Relaxed structures: R-3m Bi2Te2Se(0001) on P4/nmm NaMgAs(001)

6 cells of Bi2Te2Se(0001) on 5 of NaMgAs(001), with [1-210] along [100]; the film is strained by +1.4% and −2.5% in the plane and +1.6% along its normal. The learned potential PET-MAD placed the film on the substrate, for up to three pairs of terminations. DFT then relaxed up to 6 Å on each side of the interface, with the rest of the substrate held and the rest of the film rigid, and the same atoms of each slab alone.

The interface (30 As, 36 Bi, 30 Mg, 30 Na, 18 Se and 36 Te atoms), relaxed in r2SCAN+rVV10:
180
Lattice="4.3654 0 0 0 21.8269 0 0 0 64" pbc="T T F"
Na 4.359 2.186 6.959
Na 4.359 6.552 6.959
Na 4.359 10.917 6.959
Na 4.359 15.283 6.959
Na 4.359 19.648 6.959
As 2.172 0.003 7.88
As 2.172 4.369 7.88
As 2.172 8.734 7.88
As 2.172 13.099 7.88
As 2.172 17.465 7.88
Mg 4.353 -0.001 9.437
Mg 2.173 2.184 9.439
Mg 4.353 4.365 9.437
Mg 2.173 6.549 9.439
Mg 4.353 8.73 9.437
Mg 2.173 10.915 9.439
Mg 4.353 13.095 9.437
Mg 2.173 15.28 9.439
Mg 4.353 17.461 9.437
Mg 2.173 19.646 9.439
As 4.358 2.185 10.967
As 4.358 6.55 10.967
As 4.358 10.916 10.967
As 4.358 15.281 10.967
As 4.358 19.646 10.967
Na 2.183 0 11.982
Na 2.183 4.365 11.982
Na 2.183 8.731 11.982
Na 2.183 13.096 11.982
Na 2.183 17.462 11.982
Na 0 2.183 13.89
Na 0 6.548 13.89
Na 0 10.913 13.89
Na 0 15.279 13.89
Na 0 19.644 13.89
As 2.183 0 14.935
As 2.183 4.365 14.935
As 2.183 8.731 14.935
As 2.183 13.096 14.935
As 2.183 17.462 14.935
Mg 0 0 16.478
Mg 2.183 2.183 16.478
Mg 0 4.365 16.478
Mg 2.183 6.548 16.478
Mg 0 8.731 16.478
Mg 2.183 10.913 16.478
Mg 0 13.096 16.478
Mg 2.183 15.279 16.478
Mg 0 17.462 16.478
Mg 2.183 19.644 16.478
As 0 2.183 18.021
As 0 6.548 18.021
As 0 10.913 18.021
As 0 15.279 18.021
As 0 19.644 18.021
Na 2.183 0 19.066
Na 2.183 4.365 19.066
Na 2.183 8.731 19.066
Na 2.183 13.096 19.066
Na 2.183 17.462 19.066
Na 0 2.183 20.974
Na 0 6.548 20.974
Na 0 10.913 20.974
Na 0 15.279 20.974
Na 0 19.644 20.974
As 2.172 0.001 22.011
As 2.2 4.361 22.008
As 2.155 8.735 22.003
As 2.197 13.108 22.007
As 2.172 17.467 22.012
Mg 4.332 8.735 23.542
Mg 2.163 19.648 23.549
Mg 4.354 0.007 23.559
Mg 2.194 2.182 23.559
Mg 0.021 4.369 23.552
Mg 2.174 6.548 23.556
Mg 2.173 10.923 23.555
Mg 0.018 13.1 23.552
Mg 2.193 15.287 23.56
Mg 4.353 17.462 23.559
As 0.022 2.183 25.113
As 4.352 6.551 25.102
As 4.349 10.919 25.102
As 0.021 15.286 25.114
As 4.333 19.649 25.11
Na 2.333 4.318 26.123
Na 1.999 8.739 26.075
Na 2.33 13.157 26.123
Na 2.095 17.517 26.161
Na 2.117 21.784 26.157
Te 1.014 19.669 28.83
Te 3.229 1.488 28.856
Te 0.987 5.115 28.897
Te 3.258 8.735 28.929
Te 0.981 12.368 28.894
Te 3.237 16.017 28.858
Bi 1.074 17.22 30.647
Bi 3.171 20.834 30.642
Bi 1.067 2.633 30.656
Bi 3.153 6.273 30.682
Bi 1.089 9.937 30.683
Bi 3.15 13.584 30.664
Se 1.042 0.181 32.512
Se 3.198 3.818 32.506
Se 1.026 7.466 32.495
Se 3.214 11.116 32.495
Se 1.025 14.752 32.498
Se 3.201 18.381 32.512
Bi 3.21 1.361 34.367
Bi 1.027 4.998 34.367
Bi 3.21 8.636 34.367
Bi 1.027 12.274 34.367
Bi 3.21 15.912 34.367
Bi 1.027 19.55 34.367
Te 1.026 2.543 36.139
Te 3.209 6.181 36.139
Te 1.026 9.819 36.139
Te 3.209 13.457 36.139
Te 1.026 17.094 36.139
Te 3.209 20.732 36.139
Te 1.029 0.205 39.359
Te 3.211 3.842 39.359
Te 1.029 7.48 39.359
Te 3.211 11.118 39.359
Te 1.029 14.756 39.359
Te 3.211 18.394 39.359
Bi 3.213 1.385 41.13
Bi 1.03 5.022 41.13
Bi 3.213 8.66 41.13
Bi 1.03 12.298 41.13
Bi 3.213 15.936 41.13
Bi 1.03 19.574 41.13
Se 1.027 2.584 42.987
Se 3.21 6.222 42.987
Se 1.027 9.86 42.987
Se 3.21 13.498 42.987
Se 1.027 17.136 42.987
Se 3.21 20.773 42.987
Bi 1.027 0.148 44.845
Bi 3.21 3.786 44.845
Bi 1.027 7.424 44.845
Bi 3.21 11.061 44.845
Bi 1.027 14.699 44.845
Bi 3.21 18.337 44.845
Te 3.209 1.331 46.617
Te 1.026 4.968 46.617
Te 3.209 8.606 46.617
Te 1.026 12.244 46.617
Te 3.209 15.882 46.617
Te 1.026 19.52 46.617
Te 1.029 2.63 49.837
Te 3.211 6.268 49.837
Te 1.029 9.905 49.837
Te 3.211 13.543 49.837
Te 1.029 17.181 49.837
Te 3.211 20.819 49.837
Bi 1.03 0.172 51.609
Bi 3.213 3.81 51.609
Bi 1.03 7.448 51.609
Bi 3.213 11.085 51.609
Bi 1.03 14.723 51.609
Bi 3.213 18.361 51.609
Se 3.214 1.335 53.459
Se 1.031 4.972 53.459
Se 3.214 8.61 53.459
Se 1.031 12.248 53.459
Se 3.214 15.886 53.459
Se 1.031 19.523 53.459
Bi 1.028 2.509 55.318
Bi 3.21 6.147 55.318
Bi 1.028 9.785 55.318
Bi 3.21 13.423 55.318
Bi 1.028 17.061 55.318
Bi 3.21 20.698 55.318
Te 1.027 0.048 57.088
Te 3.21 3.686 57.088
Te 1.027 7.324 57.088
Te 3.21 10.961 57.088
Te 1.027 14.599 57.088
Te 3.21 18.237 57.088

The strained slab of R-3m Bi2Te2Se(0001) alone (36 Bi, 18 Se and 36 Te atoms), relaxed in r2SCAN+rVV10:
90
Lattice="4.3654 0 0 0 21.8269 0 0 0 43.2" pbc="T T F"
Te 3.207 1.476 7.504
Te 1.022 5.115 7.506
Te 3.206 8.752 7.508
Te 1.026 12.389 7.505
Te 3.207 16.029 7.504
Te 1.025 19.667 7.506
Bi 1.022 2.655 9.272
Bi 3.204 6.293 9.272
Bi 1.022 9.931 9.272
Bi 3.204 13.57 9.271
Bi 1.022 17.206 9.272
Bi 3.205 20.845 9.272
Se 1.021 0.189 11.128
Se 3.204 3.826 11.128
Se 1.022 7.466 11.129
Se 3.203 11.102 11.128
Se 1.02 14.739 11.13
Se 3.204 18.378 11.128
Bi 3.199 1.352 12.976
Bi 1.016 4.99 12.976
Bi 3.199 8.628 12.976
Bi 1.016 12.266 12.976
Bi 3.199 15.904 12.976
Bi 1.016 19.541 12.976
Te 1.016 2.535 14.748
Te 3.198 6.173 14.748
Te 1.016 9.81 14.748
Te 3.198 13.448 14.748
Te 1.016 17.086 14.748
Te 3.198 20.724 14.748
Te 1.018 0.196 17.968
Te 3.201 3.834 17.968
Te 1.018 7.472 17.968
Te 3.201 11.11 17.968
Te 1.018 14.748 17.968
Te 3.201 18.385 17.968
Bi 3.203 1.376 19.739
Bi 1.02 5.014 19.739
Bi 3.203 8.652 19.739
Bi 1.02 12.29 19.739
Bi 3.203 15.928 19.739
Bi 1.02 19.565 19.739
Se 1.017 2.576 21.596
Se 3.199 6.214 21.596
Se 1.017 9.852 21.596
Se 3.199 13.489 21.596
Se 1.017 17.127 21.596
Se 3.199 20.765 21.596
Bi 1.016 0.14 23.454
Bi 3.199 3.777 23.454
Bi 1.016 7.415 23.454
Bi 3.199 11.053 23.454
Bi 1.016 14.691 23.454
Bi 3.199 18.329 23.454
Te 3.198 1.322 25.226
Te 1.016 4.96 25.226
Te 3.198 8.598 25.226
Te 1.016 12.236 25.226
Te 3.198 15.874 25.226
Te 1.016 19.511 25.226
Te 1.018 2.622 28.446
Te 3.201 6.259 28.446
Te 1.018 9.897 28.446
Te 3.201 13.535 28.446
Te 1.018 17.173 28.446
Te 3.201 20.811 28.446
Bi 1.02 0.164 30.218
Bi 3.203 3.801 30.218
Bi 1.02 7.439 30.218
Bi 3.203 11.077 30.218
Bi 1.02 14.715 30.218
Bi 3.203 18.353 30.218
Se 3.203 1.326 32.067
Se 1.02 4.964 32.067
Se 3.203 8.602 32.067
Se 1.02 12.24 32.067
Se 3.203 15.877 32.067
Se 1.02 19.515 32.067
Bi 1.017 2.501 33.927
Bi 3.2 6.139 33.927
Bi 1.017 9.777 33.927
Bi 3.2 13.414 33.927
Bi 1.017 17.052 33.927
Bi 3.2 20.69 33.927
Te 1.016 0.04 35.697
Te 3.199 3.677 35.697
Te 1.016 7.315 35.697
Te 3.199 10.953 35.697
Te 1.016 14.591 35.697
Te 3.199 18.229 35.697
